Relaxed structures from a DFT study of the reaction SiH3(NiPr2) → SiH3* + NiPr2* (dissociative adsorption) on bare Ru(0001)

They can include metastable forms and reference structures, such as a clean host or a free molecule. Learned potentials proposed many of the starting structures, and made any amorphous part.

A slab (C6H17NRu64Si), relaxed in r2SCAN+rVV10 with the first 32 atoms held:
89
Lattice="10.788 0 0 -5.394 9.3427 0 0 0 25" pbc="T T F"
Ru 0 1.557 6
Ru 2.697 1.557 6
Ru 5.394 1.557 6
Ru 8.091 1.557 6
Ru -1.348 3.893 6
Ru 1.349 3.893 6
Ru 4.046 3.893 6
Ru 6.743 3.893 6
Ru -2.697 6.229 6
Ru 0 6.229 6
Ru 2.697 6.229 6
Ru 5.394 6.229 6
Ru -4.045 8.564 6
Ru -1.348 8.564 6
Ru 1.349 8.564 6
Ru 4.046 8.564 6
Ru 1.349 0.779 8.126
Ru 4.045 0.779 8.126
Ru 6.743 0.779 8.126
Ru 9.44 0.779 8.126
Ru 0 3.114 8.126
Ru 2.697 3.114 8.126
Ru 5.394 3.114 8.126
Ru 8.091 3.114 8.126
Ru -1.348 5.45 8.126
Ru 1.349 5.45 8.126
Ru 4.046 5.45 8.126
Ru 6.743 5.45 8.126
Ru -2.697 7.786 8.126
Ru 0 7.786 8.126
Ru 2.697 7.786 8.126
Ru 5.394 7.786 8.126
Ru 5.391 1.555 10.247
Ru -1.351 3.885 10.242
Ru 6.745 3.896 10.241
Ru -2.706 6.235 10.245
Ru 0.005 6.233 10.248
Ru -1.354 8.565 10.238
Ru 1.355 8.569 10.232
Ru -0.002 1.554 10.262
Ru 2.692 1.561 10.251
Ru 8.09 1.563 10.256
Ru 1.346 3.904 10.259
Ru 4.04 3.893 10.251
Ru 2.684 6.23 10.263
Ru 5.394 6.226 10.262
Ru -4.052 8.567 10.255
Ru 4.047 8.565 10.254
Ru 1.348 0.766 12.295
Ru 4.026 0.791 12.312
Ru 6.749 0.795 12.314
Ru 9.431 0.77 12.304
Ru -0.003 3.077 12.296
Ru 2.708 3.083 12.291
Ru 5.401 3.116 12.294
Ru 8.07 3.092 12.296
Ru 6.723 5.45 12.294
Ru 4.059 5.456 12.305
Ru -2.738 7.799 12.299
Ru 2.713 7.809 12.293
Ru 5.399 7.792 12.295
Ru -1.411 5.407 12.378
Ru 1.375 5.425 12.388
Ru 0.008 7.82 12.374
H 0.003 9.306 13.411
H -1.554 5.169 14.043
Si -0.303 6.431 14.213
H 0.239 3.572 14.425
H 3.782 5.109 14.364
H 2.733 3.158 14.687
N 1.147 5.414 14.682
H 2.157 7.193 14.817
C 0.815 4.063 15.242
H 4.323 6.569 15.241
C 3.626 5.729 15.27
C 2.193 6.243 15.376
C 2.01 3.17 15.517
H -0.884 6.933 15.495
H 1.66 2.144 15.644
H 3.909 5.078 16.098
H -1.025 4.671 16.255
H 2.545 3.463 16.422
C -0.136 4.067 16.439
H -0.464 3.041 16.616
C 1.881 6.572 16.836
H 0.863 6.938 16.966
H 2.57 7.352 17.168
H 0.343 4.429 17.348
H 2.032 5.708 17.483

A slab (C6H17NRu64Si), relaxed in r2SCAN+rVV10 with the first 32 atoms held:
89
Lattice="10.788 0 0 -5.394 9.3427 0 0 0 25" pbc="T T F"
Ru 0 1.557 6
Ru 2.697 1.557 6
Ru 5.394 1.557 6
Ru 8.091 1.557 6
Ru -1.348 3.893 6
Ru 1.349 3.893 6
Ru 4.046 3.893 6
Ru 6.743 3.893 6
Ru -2.697 6.229 6
Ru 0 6.229 6
Ru 2.697 6.229 6
Ru 5.394 6.229 6
Ru -4.045 8.564 6
Ru -1.348 8.564 6
Ru 1.349 8.564 6
Ru 4.046 8.564 6
Ru 1.349 0.779 8.126
Ru 4.045 0.779 8.126
Ru 6.743 0.779 8.126
Ru 9.44 0.779 8.126
Ru 0 3.114 8.126
Ru 2.697 3.114 8.126
Ru 5.394 3.114 8.126
Ru 8.091 3.114 8.126
Ru -1.348 5.45 8.126
Ru 1.349 5.45 8.126
Ru 4.046 5.45 8.126
Ru 6.743 5.45 8.126
Ru -2.697 7.786 8.126
Ru 0 7.786 8.126
Ru 2.697 7.786 8.126
Ru 5.394 7.786 8.126
Ru -1.351 3.878 10.215
Ru 4.043 3.899 10.249
Ru -2.697 6.224 10.239
Ru -0.003 6.239 10.248
Ru -4.063 8.572 10.23
Ru -1.342 8.567 10.249
Ru 0.003 1.557 10.26
Ru 2.699 1.555 10.252
Ru 5.391 1.56 10.253
Ru 8.085 1.558 10.255
Ru 1.345 3.901 10.251
Ru 6.745 3.899 10.251
Ru 2.693 6.228 10.254
Ru 5.398 6.235 10.252
Ru 1.346 8.57 10.262
Ru 4.046 8.561 10.265
Ru 1.322 0.808 12.293
Ru 4.041 0.818 12.293
Ru 6.752 0.823 12.293
Ru 9.449 0.779 12.295
Ru 0.022 3.101 12.317
Ru 2.685 3.127 12.299
Ru 5.398 3.137 12.292
Ru 8.069 3.104 12.317
Ru 1.364 5.426 12.293
Ru 4.054 5.443 12.297
Ru 6.699 5.436 12.308
Ru 2.711 7.785 12.308
Ru 5.381 7.79 12.296
Ru -1.346 5.447 12.367
Ru -2.743 7.82 12.364
Ru 0.023 7.813 12.375
H -1.334 3.952 13.387
H -2.861 8.069 14.04
Si -1.658 6.802 14.23
H 2.429 8.119 14.341
H 4.3 0.325 14.416
H 6.798 0.713 14.672
N -0.2 7.819 14.677
H 0.801 6.036 14.806
H 2.972 6.648 15.202
C 2.282 7.491 15.244
C -0.52 9.174 15.234
C 0.846 6.987 15.363
C 6.077 0.713 15.503
H -2.248 6.311 15.511
H 5.739 1.743 15.628
H 2.58 8.137 16.072
H -2.366 8.59 16.251
H 6.611 0.415 16.407
C -1.469 9.182 16.433
H 3.61 0.869 16.611
C 0.545 6.662 16.826
H -0.473 6.299 16.966
H 1.233 5.88 17.155
H -0.992 8.813 17.34
H 0.703 7.529 17.469

A slab (C6H17NRu64Si), relaxed in r2SCAN+rVV10 with the first 32 atoms held:
89
Lattice="10.788 0 0 -5.394 9.3427 0 0 0 25" pbc="T T F"
Ru 0 1.557 6
Ru 2.697 1.557 6
Ru 5.394 1.557 6
Ru 8.091 1.557 6
Ru -1.348 3.893 6
Ru 1.349 3.893 6
Ru 4.046 3.893 6
Ru 6.743 3.893 6
Ru -2.697 6.229 6
Ru 0 6.229 6
Ru 2.697 6.229 6
Ru 5.394 6.229 6
Ru -4.045 8.564 6
Ru -1.348 8.564 6
Ru 1.349 8.564 6
Ru 4.046 8.564 6
Ru 1.349 0.779 8.126
Ru 4.045 0.779 8.126
Ru 6.743 0.779 8.126
Ru 9.44 0.779 8.126
Ru 0 3.114 8.126
Ru 2.697 3.114 8.126
Ru 5.394 3.114 8.126
Ru 8.091 3.114 8.126
Ru -1.348 5.45 8.126
Ru 1.349 5.45 8.126
Ru 4.046 5.45 8.126
Ru 6.743 5.45 8.126
Ru -2.697 7.786 8.126
Ru 0 7.786 8.126
Ru 2.697 7.786 8.126
Ru 5.394 7.786 8.126
Ru 5.392 1.552 10.246
Ru 8.091 1.564 10.244
Ru 4.036 3.897 10.243
Ru -0.011 6.231 10.248
Ru 2.699 6.232 10.248
Ru -1.359 8.572 10.229
Ru 1.352 8.568 10.233
Ru -0.002 1.547 10.258
Ru 2.694 1.565 10.25
Ru -1.348 3.906 10.262
Ru 1.346 3.885 10.254
Ru 6.748 3.892 10.253
Ru -2.687 6.223 10.268
Ru 5.391 6.224 10.263
Ru -4.049 8.565 10.257
Ru 4.047 8.566 10.257
Ru 9.426 0.745 12.285
Ru 1.356 0.763 12.298
Ru 4.027 0.801 12.314
Ru 6.76 0.804 12.312
Ru 0.002 3.08 12.307
Ru 2.723 3.095 12.296
Ru 5.381 3.114 12.295
Ru 8.061 3.103 12.282
Ru 4.06 5.449 12.296
Ru 6.721 5.443 12.303
Ru -2.718 7.801 12.294
Ru 2.729 7.799 12.297
Ru 5.381 7.794 12.297
Ru -1.376 5.43 12.402
Ru 1.397 5.416 12.384
Ru -0.008 7.826 12.354
H -0.016 9.309 13.397
H 1.5 5.177 14.055
Si 0.358 6.52 14.231
H 0.165 3.173 14.425
H -1.639 2.895 14.461
H 7.065 5.139 14.528
H -2.307 7.326 14.477
N -1.131 5.641 14.796
C -0.756 3.162 15.053
C -2.23 6.55 15.266
H 6.407 6.589 15.324
C 7.211 5.852 15.36
H 1.049 7.04 15.448
H -0.591 2.353 15.769
C -0.931 4.494 15.754
H -1.857 4.42 16.329
H 1.189 4.62 16.261
H 7.095 5.274 16.28
H -0.983 7.849 16.496
C -1.922 7.298 16.56
C 0.215 4.696 16.749
H -2.723 8.017 16.748
H 0.164 5.657 17.256
H -1.878 6.621 17.415
H 0.164 3.907 17.503

A slab (C6H17NRu64Si), relaxed in r2SCAN+rVV10 with the first 32 atoms held:
89
Lattice="10.788 0 0 -5.394 9.3427 0 0 0 25" pbc="T T F"
Ru 0 1.557 6
Ru 2.697 1.557 6
Ru 5.394 1.557 6
Ru 8.091 1.557 6
Ru -1.348 3.893 6
Ru 1.349 3.893 6
Ru 4.046 3.893 6
Ru 6.743 3.893 6
Ru -2.697 6.229 6
Ru 0 6.229 6
Ru 2.697 6.229 6
Ru 5.394 6.229 6
Ru -4.045 8.564 6
Ru -1.348 8.564 6
Ru 1.349 8.564 6
Ru 4.046 8.564 6
Ru 1.349 0.779 8.126
Ru 4.045 0.779 8.126
Ru 6.743 0.779 8.126
Ru 9.44 0.779 8.126
Ru 0 3.114 8.126
Ru 2.697 3.114 8.126
Ru 5.394 3.114 8.126
Ru 8.091 3.114 8.126
Ru -1.348 5.45 8.126
Ru 1.349 5.45 8.126
Ru 4.046 5.45 8.126
Ru 6.743 5.45 8.126
Ru -2.697 7.786 8.126
Ru 0 7.786 8.126
Ru 2.697 7.786 8.126
Ru 5.394 7.786 8.126
Ru 6.749 3.889 10.236
Ru -2.711 6.22 10.23
Ru 5.392 6.238 10.227
Ru 1.338 8.573 10.243
Ru 0.004 1.558 10.268
Ru 2.685 1.562 10.252
Ru 5.4 1.559 10.251
Ru 8.088 1.562 10.253
Ru -1.354 3.891 10.258
Ru 1.346 3.9 10.252
Ru 4.046 3.892 10.25
Ru -0.009 6.242 10.259
Ru 2.69 6.218 10.258
Ru -1.347 8.547 10.254
Ru -4.054 8.565 10.253
Ru 4.049 8.573 10.256
Ru 6.73 0.747 12.348
Ru 1.32 0.796 12.303
Ru 4.022 0.81 12.274
Ru 9.463 0.803 12.29
Ru 0.006 3.095 12.3
Ru 2.683 3.134 12.3
Ru 5.396 3.138 12.292
Ru 8.087 3.098 12.304
Ru 1.37 5.435 12.297
Ru 4.061 5.439 12.294
Ru 6.653 5.402 12.344
Ru 2.724 7.763 12.274
Ru 5.381 7.792 12.297
Ru -1.283 5.415 12.386
Ru -2.712 7.853 12.379
Ru 0.066 7.866 12.375
H -2.705 8.006 14.045
H -1.102 5.379 14.051
Si -2.776 6.17 14.056
H 2.665 8.137 14.141
N 0.747 9.021 14.123
H 4.236 0.531 14.235
H 6.039 2.331 14.687
C 5.105 0.376 14.933
H 0.897 6.441 14.931
C 1.854 8.391 14.889
H 8.24 0.93 15.322
C 5.467 1.772 15.438
H -2.799 6.156 15.545
H 4.546 2.324 15.639
C 1.538 7.059 15.566
H 2.474 6.518 15.726
H -1.107 7.872 15.748
C 2.613 9.33 15.822
C -0.899 8.893 16.061
H 3.551 8.853 16.112
H 3.555 0.014 16.369
H 6.053 1.744 16.356
H 1.053 7.189 16.533
H 7.441 0.188 16.733
H -0.241 8.87 16.932

A slab (C6H17NRu64Si), relaxed in r2SCAN+rVV10 with the first 32 atoms held:
89
Lattice="10.788 0 0 -5.394 9.3427 0 0 0 25" pbc="T T F"
Ru 0 1.557 6
Ru 2.697 1.557 6
Ru 5.394 1.557 6
Ru 8.091 1.557 6
Ru -1.348 3.893 6
Ru 1.349 3.893 6
Ru 4.046 3.893 6
Ru 6.743 3.893 6
Ru -2.697 6.229 6
Ru 0 6.229 6
Ru 2.697 6.229 6
Ru 5.394 6.229 6
Ru -4.045 8.564 6
Ru -1.348 8.564 6
Ru 1.349 8.564 6
Ru 4.046 8.564 6
Ru 1.349 0.779 8.126
Ru 4.045 0.779 8.126
Ru 6.743 0.779 8.126
Ru 9.44 0.779 8.126
Ru 0 3.114 8.126
Ru 2.697 3.114 8.126
Ru 5.394 3.114 8.126
Ru 8.091 3.114 8.126
Ru -1.348 5.45 8.126
Ru 1.349 5.45 8.126
Ru 4.046 5.45 8.126
Ru 6.743 5.45 8.126
Ru -2.697 7.786 8.126
Ru 0 7.786 8.126
Ru 2.697 7.786 8.126
Ru 5.394 7.786 8.126
Ru -0.01 1.553 10.24
Ru 2.701 1.556 10.244
Ru -1.36 3.897 10.243
Ru 4.053 3.906 10.238
Ru 0.01 6.233 10.243
Ru 2.691 6.21 10.25
Ru -4.047 8.545 10.216
Ru 1.333 8.576 10.241
Ru 5.382 1.558 10.255
Ru 8.095 1.561 10.254
Ru 1.355 3.909 10.263
Ru 6.742 3.889 10.263
Ru -2.7 6.229 10.254
Ru 5.386 6.229 10.257
Ru -1.348 8.581 10.255
Ru 4.061 8.579 10.258
Ru 1.345 0.732 12.316
Ru 4.068 0.779 12.312
Ru 6.732 0.815 12.294
Ru 9.425 0.777 12.308
Ru 5.413 3.119 12.301
Ru 8.061 3.103 12.3
Ru -1.39 5.451 12.283
Ru 4.078 5.463 12.299
Ru 6.72 5.454 12.3
Ru -2.714 7.8 12.282
Ru 2.723 7.815 12.263
Ru 5.408 7.787 12.292
Ru -0.044 3.126 12.366
Ru 2.741 3.142 12.382
Ru 1.306 5.544 12.377
Ru 0.026 7.769 12.351
Si 1.359 2.205 14.093
H -0.101 3.22 14.057
H 2.784 3.299 14.069
N 0.675 6.72 14.122
H 2.41 7.919 14.141
H -1.013 5.485 14.234
H -1.702 7.932 14.664
H 2.972 5.547 14.947
C -0.448 6.168 14.93
C 1.774 7.358 14.89
H 0.647 9.165 15.304
C -1.48 7.179 15.43
H 1.356 2.181 15.582
C 2.763 6.417 15.576
H -2.408 6.65 15.663
H 3.703 6.952 15.727
H 0.747 4.548 15.761
C 1.346 8.496 15.811
C -0.038 5.237 16.066
H 2.23 9.073 16.091
H -1.149 7.699 16.329
H -0.908 4.653 16.374
H 2.409 6.075 16.547
H 0.89 8.12 16.728
H 0.305 5.803 16.934

A slab (C6H17NRu64Si), relaxed in r2SCAN+rVV10 with the first 32 atoms held:
89
Lattice="10.788 0 0 -5.394 9.3427 0 0 0 25" pbc="T T F"
Ru 0 1.557 6
Ru 2.697 1.557 6
Ru 5.394 1.557 6
Ru 8.091 1.557 6
Ru -1.348 3.893 6
Ru 1.349 3.893 6
Ru 4.046 3.893 6
Ru 6.743 3.893 6
Ru -2.697 6.229 6
Ru 0 6.229 6
Ru 2.697 6.229 6
Ru 5.394 6.229 6
Ru -4.045 8.564 6
Ru -1.348 8.564 6
Ru 1.349 8.564 6
Ru 4.046 8.564 6
Ru 1.349 0.779 8.126
Ru 4.045 0.779 8.126
Ru 6.743 0.779 8.126
Ru 9.44 0.779 8.126
Ru 0 3.114 8.126
Ru 2.697 3.114 8.126
Ru 5.394 3.114 8.126
Ru 8.091 3.114 8.126
Ru -1.348 5.45 8.126
Ru 1.349 5.45 8.126
Ru 4.046 5.45 8.126
Ru 6.743 5.45 8.126
Ru -2.697 7.786 8.126
Ru 0 7.786 8.126
Ru 2.697 7.786 8.126
Ru 5.394 7.786 8.126
Ru 2.693 1.555 10.24
Ru 5.385 1.557 10.243
Ru 8.093 1.562 10.241
Ru 1.358 3.907 10.243
Ru 4.049 3.91 10.232
Ru 6.746 3.895 10.25
Ru 0.015 6.224 10.248
Ru -1.346 8.568 10.244
Ru 1.338 8.566 10.234
Ru -0.007 1.555 10.251
Ru -1.351 3.904 10.257
Ru -2.711 6.233 10.258
Ru 2.68 6.205 10.268
Ru 5.392 6.236 10.254
Ru -4.051 8.558 10.261
Ru 4.052 8.571 10.262
Ru 1.334 0.748 12.294
Ru 4.052 0.776 12.303
Ru 6.741 0.805 12.279
Ru 9.43 0.767 12.294
Ru 2.771 3.069 12.348
Ru 5.414 3.127 12.311
Ru 8.056 3.105 12.294
Ru -1.404 5.443 12.289
Ru 6.707 5.441 12.297
Ru 4.063 5.464 12.306
Ru -2.717 7.805 12.29
Ru 0.027 7.768 12.324
Ru 2.713 7.803 12.277
Ru 5.396 7.789 12.301
Ru -0.086 3.067 12.38
Ru 1.298 5.558 12.601
H 4.031 2.341 13.423
H -0.284 2.933 14.043
Si 1.406 3.673 14.071
N 0.544 6.877 14.188
H 2.313 7.997 14.194
H -1.163 5.676 14.316
H -1.84 8.19 14.371
C -0.66 6.438 14.969
C 1.61 7.57 14.963
H 5.892 0.091 15.081
C -1.709 7.517 15.237
H 2.846 5.818 15.275
H 1.53 3.469 15.542
H -2.666 7.039 15.453
C 1.142 8.813 15.712
C 2.515 6.699 15.828
H 7.409 0.063 15.992
H 3.404 7.281 16.081
H -1.445 8.156 16.081
H 0.338 4.914 16.189
C -0.409 5.696 16.279
H -1.348 5.234 16.592
H 0.606 8.556 16.627
H 2.043 6.385 16.757
H -0.103 6.385 17.068

A slab (C6H17NRu64Si), relaxed in r2SCAN+rVV10 with the first 32 atoms held:
89
Lattice="10.788 0 0 -5.394 9.3427 0 0 0 25" pbc="T T F"
Ru 0 1.557 6
Ru 2.697 1.557 6
Ru 5.394 1.557 6
Ru 8.091 1.557 6
Ru -1.348 3.893 6
Ru 1.348 3.893 6
Ru 4.045 3.893 6
Ru 6.743 3.893 6
Ru -2.697 6.228 6
Ru 0 6.228 6
Ru 2.697 6.228 6
Ru 5.394 6.228 6
Ru -4.045 8.564 6
Ru -1.348 8.564 6
Ru 1.348 8.564 6
Ru 4.045 8.564 6
Ru 1.348 0.779 8.126
Ru 4.045 0.779 8.126
Ru 6.743 0.779 8.126
Ru 9.44 0.779 8.126
Ru 0 3.114 8.126
Ru 2.697 3.114 8.126
Ru 5.394 3.114 8.126
Ru 8.091 3.114 8.126
Ru -1.348 5.45 8.126
Ru 1.348 5.45 8.126
Ru 4.045 5.45 8.126
Ru 6.743 5.45 8.126
Ru -2.697 7.786 8.126
Ru 0 7.786 8.126
Ru 2.697 7.786 8.126
Ru 5.394 7.786 8.126
Ru 2.704 1.559 10.243
Ru 8.087 1.561 10.249
Ru 1.355 3.908 10.243
Ru 4.029 3.885 10.231
Ru 6.741 3.9 10.238
Ru 0.008 6.237 10.243
Ru 5.396 6.229 10.245
Ru -0.003 1.561 10.253
Ru 5.39 1.55 10.253
Ru -1.355 3.883 10.259
Ru -2.704 6.236 10.258
Ru 2.689 6.213 10.262
Ru -4.054 8.56 10.26
Ru -1.349 8.57 10.254
Ru 1.338 8.57 10.258
Ru 4.06 8.572 10.251
Ru 1.356 0.785 12.299
Ru 4.032 0.764 12.302
Ru 6.758 0.781 12.293
Ru 9.449 0.802 12.299
Ru 0.004 3.095 12.292
Ru 2.618 3.073 12.345
Ru 8.104 3.106 12.297
Ru -1.38 5.428 12.277
Ru 6.768 5.477 12.292
Ru 0.014 7.749 12.348
Ru -2.724 7.808 12.289
Ru 2.722 7.821 12.272
Ru 5.425 7.798 12.304
Ru 5.47 3.079 12.386
Ru 1.298 5.515 12.392
Ru 4.067 5.516 12.38
H 5.699 3.067 14.042
H 4.227 5.659 14.045
Si 4.002 3.831 14.058
N 0.619 6.687 14.122
H -1.284 5.779 14.153
H 2.526 7.545 14.226
H 0.707 9.341 14.657
C -0.478 6.051 14.898
C 1.655 7.395 14.924
H 0.523 4.122 14.964
H -1.49 7.926 15.318
C 1.285 8.795 15.415
H 4.005 3.812 15.547
H 7.597 0.013 15.61
C -0.142 4.729 15.586
H -1.068 4.168 15.733
H 2.488 5.565 15.753
C -1.243 6.99 15.824
H -2.176 6.505 16.122
C 2.272 6.586 16.058
H 0.698 8.772 16.332
H 3.208 7.061 16.361
H 0.322 4.875 16.56
H -0.677 7.205 16.732
H 1.615 6.564 16.93
